Relaxed surfaces of CdGa4Sb4S (R3m)

Miller indices refer to the conventional cell with roughly a = 4.4 Å, c = 53.5 Å. A slab's termination, or an adsorbate's site, needn't be the most stable one. Unless it was free, the lattice is the bulk crystal's, which may come from another functional.

A (11-20) slab (4 Cd, 16 Ga, 4 S and 16 Sb atoms), relaxed in r2SCAN+rVV10:
40
Lattice="7.4285 0 0 2.4762 17.4599 0 0 0 20.8133" pbc="T T F"
Sb 2.418 4.051 6.825
Sb 4.915 11.126 6.837
Sb 7.382 7.59 6.858
Sb 2.408 14.612 6.852
S 5.059 1.005 7.271
Ga 4.692 3.156 7.739
Ga 2.227 6.559 7.664
Ga 7.176 10.092 7.682
Ga 4.687 13.623 7.676
Cd 9.736 17.193 7.8
Ga 1.39 3.317 9.169
Ga 6.355 6.87 9.21
Ga 3.861 10.368 9.161
Ga 8.807 13.864 9.181
Cd 3.769 0.053 9.26
S 1.355 1.007 9.419
Sb 6.338 4.222 9.444
Sb 3.845 7.713 9.372
Sb 8.784 11.21 9.416
Sb 6.303 14.741 9.406
S 5.069 1.007 11.394
Sb 2.624 4.222 11.369
Sb 7.559 7.713 11.441
Sb 5.069 11.21 11.398
Sb 2.589 14.741 11.407
Cd 0.055 0.053 11.553
Ga 5.104 3.317 11.644
Ga 2.641 6.87 11.603
Ga 5.093 13.864 11.632
Ga 7.575 10.368 11.652
Cd 6.022 17.193 13.014
Ga 0.977 3.156 13.074
Ga 5.941 6.559 13.149
Ga 3.462 10.092 13.131
Ga 8.401 13.623 13.137
S 1.345 1.005 13.542
Sb 6.132 4.051 13.989
Sb 3.668 7.59 13.956
Sb 8.629 11.126 13.977
Sb 6.122 14.612 13.961

A (11-20) slab with CO added as an adsorbate (1 C, 4 Cd, 16 Ga, 1 O, 4 S and 16 Sb atoms), relaxed in r2SCAN+rVV10 with the first 20 atoms held:
42
Lattice="7.4285 0 0 2.4762 17.4599 0 0 0 20.8133" pbc="T T F"
Sb 2.418 4.051 5.575
Sb 7.382 7.59 5.608
Sb 4.915 11.126 5.587
Sb 2.408 14.612 5.602
S 5.059 1.005 6.021
Ga 2.227 6.559 6.414
Ga 7.176 10.092 6.432
Ga 4.687 13.623 6.426
Ga 4.692 3.156 6.489
Cd 9.736 17.193 6.55
Ga 1.39 3.317 7.919
Ga 3.861 10.368 7.911
Ga 8.807 13.864 7.931
Cd 3.769 0.053 8.01
Ga 6.355 6.87 7.96
Sb 3.845 7.713 8.122
S 1.355 1.007 8.169
Sb 6.338 4.222 8.194
Sb 8.784 11.21 8.166
Sb 6.303 14.741 8.156
S 5.076 1.01 10.139
Sb 2.635 4.226 10.125
Sb 7.556 7.713 10.168
Sb 5.06 11.211 10.158
Sb 2.586 14.737 10.161
Cd 0.057 0.05 10.302
Ga 5.117 3.321 10.402
Ga 2.633 6.879 10.352
Ga 7.565 10.362 10.397
Ga 5.092 13.864 10.382
Ga 0.997 3.15 11.833
Cd 6.032 17.191 11.751
Ga 3.455 10.085 11.893
Ga 8.396 13.617 11.886
Ga 6.055 6.615 12.029
S 1.353 0.994 12.29
Sb 6.145 4.032 12.742
Sb 3.66 7.579 12.697
Sb 8.617 11.118 12.724
Sb 6.125 14.616 12.712
C 7.027 7.318 13.773
O 7.396 7.637 14.793

A (11-20) slab with CO added as an adsorbate (1 C, 4 Cd, 16 Ga, 1 O, 4 S and 16 Sb atoms), relaxed in r2SCAN+rVV10 with the first 20 atoms held:
42
Lattice="7.4285 0 0 2.4762 17.4599 0 0 0 20.8133" pbc="T T F"
Sb 2.418 4.051 5.575
Sb 7.382 7.59 5.608
Sb 4.915 11.126 5.587
Sb 2.408 14.612 5.602
S 5.059 1.005 6.021
Ga 2.227 6.559 6.414
Ga 7.176 10.092 6.432
Ga 4.687 13.623 6.426
Ga 4.692 3.156 6.489
Cd 9.736 17.193 6.55
Ga 1.39 3.317 7.919
Ga 3.861 10.368 7.911
Ga 8.807 13.864 7.931
Cd 3.769 0.053 8.01
Ga 6.355 6.87 7.96
Sb 3.845 7.713 8.122
S 1.355 1.007 8.169
Sb 6.338 4.222 8.194
Sb 8.784 11.21 8.166
Sb 6.303 14.741 8.156
S 5.075 0.995 10.126
Sb 2.626 4.213 10.127
Sb 7.557 7.712 10.194
Sb 5.067 11.22 10.151
Sb 2.586 14.738 10.161
Cd 0.069 0.049 10.296
Ga 5.107 3.3 10.387
Ga 2.638 6.862 10.351
Ga 7.568 10.369 10.402
Ga 5.095 13.878 10.382
Ga 0.978 3.146 11.831
Ga 5.929 6.559 11.893
Ga 3.456 10.094 11.877
Ga 8.395 13.623 11.89
Cd 6.102 17.274 11.892
S 1.333 0.995 12.303
Sb 6.131 4.05 12.731
Sb 3.66 7.59 12.704
Sb 8.623 11.125 12.725
Sb 6.122 14.625 12.707
C 4.95 0.758 13.899
O 5.468 0.617 14.89

A (11-20) slab (5 Cd, 20 Ga, 5 S and 20 Sb atoms), relaxed in r2SCAN+rVV10:
50
Lattice="7.4285 0 0 2.4762 17.4599 0 0 0 22.9577" pbc="T T F"
Sb 2.368 4.005 6.873
Sb 7.337 7.56 6.876
Sb 4.858 11.088 6.879
Sb 2.375 14.605 6.877
S 5.021 0.963 7.316
Ga 2.193 6.533 7.64
Ga 7.148 10.075 7.643
Ga 4.672 3.129 7.699
Ga 4.657 13.604 7.651
Cd 9.721 17.19 7.793
Ga 3.841 10.353 9.234
Ga 8.803 13.875 9.228
Ga 1.39 3.301 9.252
Ga 6.337 6.859 9.251
Sb 3.828 7.694 9.318
Sb 8.775 11.223 9.326
Sb 6.298 14.74 9.334
Cd 3.775 0.048 9.367
S 1.35 0.985 9.422
Sb 6.339 4.212 9.355
Cd 0.071 0.045 11.479
S 5.049 0.987 11.479
Ga 5.058 3.303 11.479
Sb 2.563 4.161 11.479
Ga 2.576 6.815 11.479
Sb 7.515 7.702 11.479
Ga 7.521 10.349 11.479
Sb 5.015 11.188 11.479
Ga 5.027 13.846 11.479
Sb 2.528 14.72 11.479
S 1.35 0.985 13.536
Cd 3.775 0.048 13.59
Sb 6.339 4.212 13.603
Sb 3.828 7.694 13.64
Sb 8.775 11.223 13.632
Sb 6.298 14.74 13.624
Ga 1.39 3.301 13.706
Ga 6.337 6.859 13.707
Ga 3.841 10.353 13.724
Ga 8.803 13.875 13.73
Cd 9.721 17.19 15.164
Ga 4.672 3.129 15.259
Ga 2.193 6.533 15.318
Ga 7.148 10.075 15.315
Ga 4.657 13.604 15.306
S 5.021 0.963 15.642
Sb 2.368 4.005 16.084
Sb 7.337 7.56 16.081
Sb 4.858 11.088 16.079
Sb 2.375 14.605 16.081

A (0 1 -1 20) slab (5 Cd, 20 Ga, 5 S and 20 Sb atoms), relaxed in r2SCAN+rVV10 with the first 10 atoms held:
50
Lattice="4.2888 0 0 0 30.2983 0 0 0 23.1917" pbc="T T F"
Ga 0 5.84 11.471
Sb 2.144 7.356 11.472
Ga 0 11.918 11.497
Sb 2.144 13.441 11.509
Ga 0 18.004 11.534
Sb 2.144 19.525 11.544
Ga 0 24.087 11.568
Sb 2.144 25.611 11.58
S 2.144 1.472 11.721
Cd 0 30.242 11.702
Sb 2.144 13.704 6.892
Sb 2.144 19.753 6.933
Sb 2.144 1.604 6.971
Sb 2.144 25.839 6.967
S 2.144 7.43 7.454
Ga 0 12.408 7.607
Ga 0 18.463 7.673
Ga 0 24.539 7.715
Ga 0 0.33 7.793
Cd 0 6.272 8.039
Ga 2.144 8.869 9.288
Sb 0 10.393 9.282
Ga 2.144 14.931 9.282
Ga 2.144 21.001 9.311
Sb 0 16.468 9.371
Sb 0 22.545 9.405
Ga 2.144 27.064 9.351
Cd 2.144 2.798 9.465
Sb 0 28.621 9.457
S 0 4.381 9.66
Sb 0 4.287 13.603
Sb 0 10.331 13.621
Ga 2.144 2.741 13.678
Ga 2.144 8.793 13.739
Sb 0 16.436 13.679
Ga 2.144 14.898 13.764
Ga 2.144 21.062 13.762
Sb 0 22.609 13.76
S 0 28.758 13.822
Cd 2.144 27.184 13.874
Ga 0 0.183 15.25
Ga 0 6.255 15.324
Ga 0 12.31 15.34
Ga 0 18.446 15.366
Cd 0 24.785 15.503
Sb 2.144 1.458 16.015
Sb 2.144 7.539 16.099
Sb 2.144 13.586 16.104
Sb 2.144 19.728 16.104
S 2.144 25.991 16.072

A (1 1 -2 12) slab (6 Cd, 24 Ga, 6 S and 24 Sb atoms), relaxed in r2SCAN+rVV10 with the first 22 atoms held:
60
Lattice="7.4285 0 0 2.4762 19.4532 0 0 0 25.8041" pbc="T T F"
Sb 6.19 2.72 10.915
Cd 2.476 17.562 11.039
Ga 8.667 13.335 11.352
S 7.428 18.367 11.434
Ga 7.428 9.218 11.719
Sb 6.19 14.132 11.743
Ga 6.19 5.098 12.084
Sb 4.952 10.012 12.109
Ga 4.952 0.989 12.454
Sb 3.714 5.894 12.475
Sb 2.476 1.774 12.84
Cd 6.19 16.617 12.964
Ga 4.952 12.389 13.276
S 3.714 17.421 13.359
Ga 3.714 8.273 13.643
Sb 2.476 13.187 13.668
Ga 2.476 4.152 14.008
Sb 1.238 9.067 14.033
Ga 1.238 0.044 14.379
Sb 7.428 4.949 14.4
Sb 6.19 0.829 14.765
Cd 2.476 15.671 14.889
Sb 5.966 15.99 7.591
S 4.826 0.758 7.673
Cd 9.343 18.655 7.906
Sb 4.694 11.939 7.982
Ga 8.479 16.219 8.077
Sb 3.471 7.805 8.333
Ga 6.695 10.44 8.561
Sb 2.238 3.755 8.66
Ga 5.991 8.047 8.79
Ga 4.487 2.528 8.938
Cd 6.075 18.349 9.062
Ga 5.081 14.204 9.311
S 3.741 19.342 9.645
Ga 3.717 10.112 9.683
Sb 2.569 15.033 9.87
Ga 2.594 6 10.047
Sb 8.687 10.968 10.197
Ga 1.3 2.058 10.452
Sb 7.5 6.808 10.566
Ga 8.754 11.377 15.302
S 7.458 16.555 15.363
Ga 7.677 7.295 15.653
Sb 6.18 12.229 15.662
Sb 5.146 8.069 15.919
Ga 6.258 3.148 16.036
Cd 5.755 14.884 16.303
Sb 3.683 4.061 16.423
Ga 7.655 18.599 16.442
Sb 5.16 19.418 16.631
Ga 4.519 10.476 16.701
Ga 3.357 6.605 17.071
S 3.558 15.706 17.263
Ga 1.999 2.333 17.458
Ga 3.413 17.885 17.711
Sb 2.169 10.646 17.78
Sb 1.327 7.853 18.064
Sb 7.074 2.43 18.534
Sb 8.81 19.064 18.813

A (0 1 -1 17) slab (5 Cd, 20 Ga, 5 S and 20 Sb atoms), relaxed in r2SCAN+rVV10 with the first 18 atoms held:
50
Lattice="4.2888 0 0 2.1444 27.3467 0 0 0 25.6458" pbc="T T F"
Sb 4.289 17.919 10.785
Ga 2.144 16.399 10.892
Sb 4.289 11.849 11.224
Ga 2.144 10.338 11.342
S 4.289 6.002 11.933
Cd 2.144 4.478 12.034
Sb 2.144 27.198 12.275
Ga 4.289 25.678 12.381
Sb 2.144 21.128 12.714
Ga 4.289 19.611 12.824
Sb 2.144 15.06 13.156
Ga 4.289 13.541 13.263
Sb 2.144 8.991 13.596
Ga 4.289 7.479 13.713
S 2.144 3.144 14.304
Cd 4.289 1.619 14.405
Sb 4.289 24.339 14.646
Ga 2.144 22.819 14.753
Sb 4.289 5.767 7.207
S 4.289 11.772 7.317
Sb 2.144 27.062 7.691
Cd 2.144 10.731 7.967
Ga 2.144 4.59 8.114
Sb 2.144 21.019 8.1
Ga 4.289 25.836 8.547
Sb 2.144 14.948 8.671
Ga 4.289 13.446 9.028
Ga 4.289 19.78 8.958
Cd 4.289 7.244 9.567
S 2.144 8.777 9.623
Ga 4.289 1.166 9.936
Sb 2.144 2.701 9.93
Ga 2.144 22.412 10.374
Sb 4.289 23.963 10.372
Sb 4.289 18.199 15.084
Ga 2.144 16.651 15.291
Sb 4.289 12.155 15.541
Ga 2.144 10.619 15.717
Sb 4.289 6.108 15.959
Ga 2.144 4.604 16.132
Cd 4.289 26.48 16.276
Ga 4.289 20.342 16.572
S 4.289 0.447 16.8
Ga 4.289 14.246 17.11
Sb 2.144 21.708 17.2
Ga 4.289 8.206 17.539
Sb 2.144 15.594 17.758
Ga 4.289 2.335 18.064
Sb 2.144 9.537 18.186
Sb 2.144 3.644 18.657

A (0 1 -1 17) slab (5 Cd, 20 Ga, 5 S and 20 Sb atoms), relaxed in r2SCAN+rVV10 with the first 19 atoms held:
50
Lattice="4.2888 0 0 2.1444 27.3467 0 0 0 25.9963" pbc="T T F"
Sb 2.144 10.609 10.883
Ga 4.289 9.098 11
S 2.144 4.762 11.591
Cd 4.289 3.237 11.692
Sb 4.289 25.958 11.933
Ga 2.144 24.438 12.04
Sb 4.289 19.888 12.373
Ga 2.144 18.371 12.482
Sb 4.289 13.82 12.814
Ga 2.144 12.301 12.922
Sb 4.289 7.751 13.254
Ga 2.144 6.239 13.371
S 4.289 1.904 13.963
Cd 2.144 0.379 14.063
Sb 2.144 23.099 14.304
Ga 4.289 21.579 14.411
Sb 2.144 17.03 14.744
Ga 4.289 15.512 14.854
Sb 2.144 10.962 15.186
Sb 2.144 4.572 6.973
Sb 4.289 25.819 7.322
Ga 4.289 3.396 7.833
Sb 4.289 19.748 7.788
Sb 4.289 13.717 8.203
Ga 2.144 24.601 8.162
Ga 2.144 18.53 8.648
Ga 2.144 12.481 9.063
Cd 2.144 6.184 9.27
S 4.289 7.622 9.312
Sb 4.289 1.443 9.594
Ga 4.289 27.263 9.585
Ga 4.289 21.209 10.029
Sb 2.144 22.742 10.013
Ga 4.289 15.107 10.479
Sb 2.144 16.655 10.476
Ga 4.289 9.388 15.365
Sb 2.144 4.859 15.631
Ga 4.289 3.328 15.815
S 4.289 26.412 16.304
Ga 2.144 19.005 16.399
Cd 2.144 24.914 16.421
Ga 2.144 13.089 16.694
Sb 4.289 20.374 16.869
Ga 2.144 6.978 17.174
Sb 4.289 14.453 17.323
Ga 2.144 0.904 17.615
Sb 4.289 8.326 17.831
Sb 4.289 2.221 18.26
Cd 4.289 22.785 18.32
S 2.144 23.943 18.777

A (0 1 -1 20) slab (10 Cd, 40 Ga, 10 S and 40 Sb atoms), relaxed in r2SCAN+rVV10 with the first 40 atoms held:
100
Lattice="4.2888 0 0 0 60.5966 0 0 0 25.1008" pbc="T T F"
Sb 2.144 1.342 11.241
Ga 0 30.124 11.239
Sb 2.144 31.64 11.241
Ga 0 60.422 11.239
Ga 0 5.904 11.266
Sb 2.144 7.427 11.278
Ga 0 11.99 11.303
Sb 2.144 13.511 11.312
Ga 0 18.073 11.336
Sb 2.144 19.597 11.349
Ga 0 36.202 11.266
Sb 2.144 37.725 11.278
Ga 0 42.288 11.303
Sb 2.144 43.81 11.312
Ga 0 48.371 11.336
Sb 2.144 49.895 11.349
Cd 0 24.228 11.471
S 2.144 25.756 11.49
Cd 0 54.526 11.471
S 2.144 56.054 11.49
Ga 2.144 2.868 13.406
Sb 0 4.392 13.418
Ga 2.144 8.954 13.443
Ga 2.144 27.089 13.38
Sb 0 28.604 13.381
Ga 2.144 33.167 13.406
Sb 0 34.69 13.418
Ga 2.144 39.252 13.443
Ga 2.144 57.387 13.38
Sb 0 58.903 13.381
Sb 0 10.476 13.453
Ga 2.144 15.038 13.477
Sb 0 16.561 13.489
Sb 0 40.774 13.453
Ga 2.144 45.336 13.477
Sb 0 46.86 13.489
Cd 2.144 21.192 13.611
S 0 22.72 13.63
Cd 2.144 51.49 13.611
S 0 53.018 13.63
S 2.144 1.672 7.256
Cd 0 0.677 7.846
Sb 0 4.636 8.938
Sb 0 10.754 8.905
Sb 0 16.841 8.938
Sb 0 34.958 8.865
Sb 0 41.064 8.896
Sb 0 22.957 8.989
Sb 0 47.151 8.957
Sb 0 53.266 8.985
Ga 2.144 3.139 9.183
S 0 59.059 9.231
S 0 28.793 9.319
Ga 2.144 9.448 9.615
Ga 2.144 33.658 9.561
Ga 2.144 39.756 9.619
Ga 2.144 15.531 9.653
Ga 2.144 45.818 9.661
Ga 2.144 21.673 9.769
Ga 2.144 51.992 9.781
Cd 2.144 57.903 9.84
Cd 2.144 27.645 9.868
Cd 0 48.835 15.305
Sb 2.144 25.517 15.496
Sb 2.144 31.601 15.546
Sb 2.144 55.835 15.49
Sb 2.144 1.316 15.56
Sb 2.144 7.381 15.591
Ga 0 23.97 15.595
Ga 0 30.06 15.638
Sb 2.144 37.72 15.604
Ga 0 42.463 15.562
Ga 0 54.318 15.568
Ga 0 60.383 15.642
Ga 0 5.833 15.678
Ga 0 12.013 15.663
Sb 2.144 13.572 15.675
S 2.144 19.709 15.729
Ga 0 36.17 15.666
Cd 0 18.126 15.787
Sb 2.144 44.066 15.786
S 2.144 50.145 15.904
Ga 2.144 21.422 17.168
Ga 2.144 27.501 17.205
Ga 2.144 39.813 17.208
Ga 2.144 57.803 17.222
Ga 2.144 3.281 17.301
Ga 2.144 9.397 17.272
Ga 2.144 33.589 17.256
Ga 2.144 51.93 17.293
Cd 2.144 15.747 17.419
Sb 0 22.699 17.937
Sb 0 41.103 17.916
Sb 0 10.682 18.009
S 0 16.952 17.997
Sb 0 28.779 17.986
Sb 0 34.868 18.014
Sb 0 53.192 18.007
Sb 0 59.07 17.985
Sb 0 4.559 18.051

A (0 1 -1 23) slab (6 Cd, 24 Ga, 6 S and 24 Sb atoms), relaxed in r2SCAN+rVV10 with the first 22 atoms held:
60
Lattice="4.2888 0 0 2.1444 33.4025 0 0 0 25.7114" pbc="T T F"
Sb 4.289 27.887 10.756
Ga 2.144 32.438 11.073
Sb 2.144 0.554 11.18
Ga 4.289 5.104 11.496
Sb 2.144 6.624 11.606
Cd 4.289 11.238 12.025
S 2.144 12.761 12.142
Ga 4.289 17.137 12.172
Sb 2.144 18.65 12.27
Ga 4.289 23.201 12.587
Sb 2.144 24.72 12.697
Ga 4.289 29.272 13.014
Sb 2.144 30.79 13.121
Ga 2.144 1.938 13.438
Sb 4.289 3.458 13.548
Cd 2.144 8.071 13.966
S 4.289 9.595 14.083
Ga 2.144 13.97 14.113
Sb 4.289 15.483 14.212
Ga 2.144 20.034 14.529
Sb 4.289 21.554 14.638
Ga 2.144 26.105 14.956
Sb 2.144 7.312 6.97
Sb 2.144 13.217 7.425
Ga 4.289 5.989 7.55
Ga 4.289 11.909 8.126
Sb 2.144 25.293 8.122
S 2.144 19.022 8.214
Sb 2.144 31.377 8.606
Cd 4.289 17.836 8.751
Ga 4.289 23.944 8.767
Sb 4.289 3.839 9.066
Ga 4.289 30.013 9.244
Ga 2.144 2.461 9.482
Ga 2.144 8.275 9.508
Sb 4.289 9.795 9.671
Cd 2.144 14.277 10.012
S 4.289 15.823 10.223
Ga 2.144 20.275 10.191
Sb 4.289 21.817 10.285
Ga 2.144 26.342 10.586
Sb 4.289 27.63 15.052
Ga 2.144 32.165 15.427
Sb 2.144 0.308 15.501
Cd 4.289 4.933 15.939
S 2.144 6.445 15.959
Ga 4.289 10.779 16.135
Sb 2.144 12.307 16.161
Ga 4.289 17.069 16.422
Ga 4.289 23.461 16.418
Sb 2.144 18.595 16.729
Ga 4.289 29.513 16.871
Sb 2.144 24.712 17.247
Cd 2.144 2.391 17.358
Ga 2.144 8.086 17.526
Sb 2.144 30.746 17.705
Ga 2.144 14.309 17.9
S 4.289 3.535 18.01
Sb 4.289 9.283 18.366
Sb 4.289 15.53 18.679
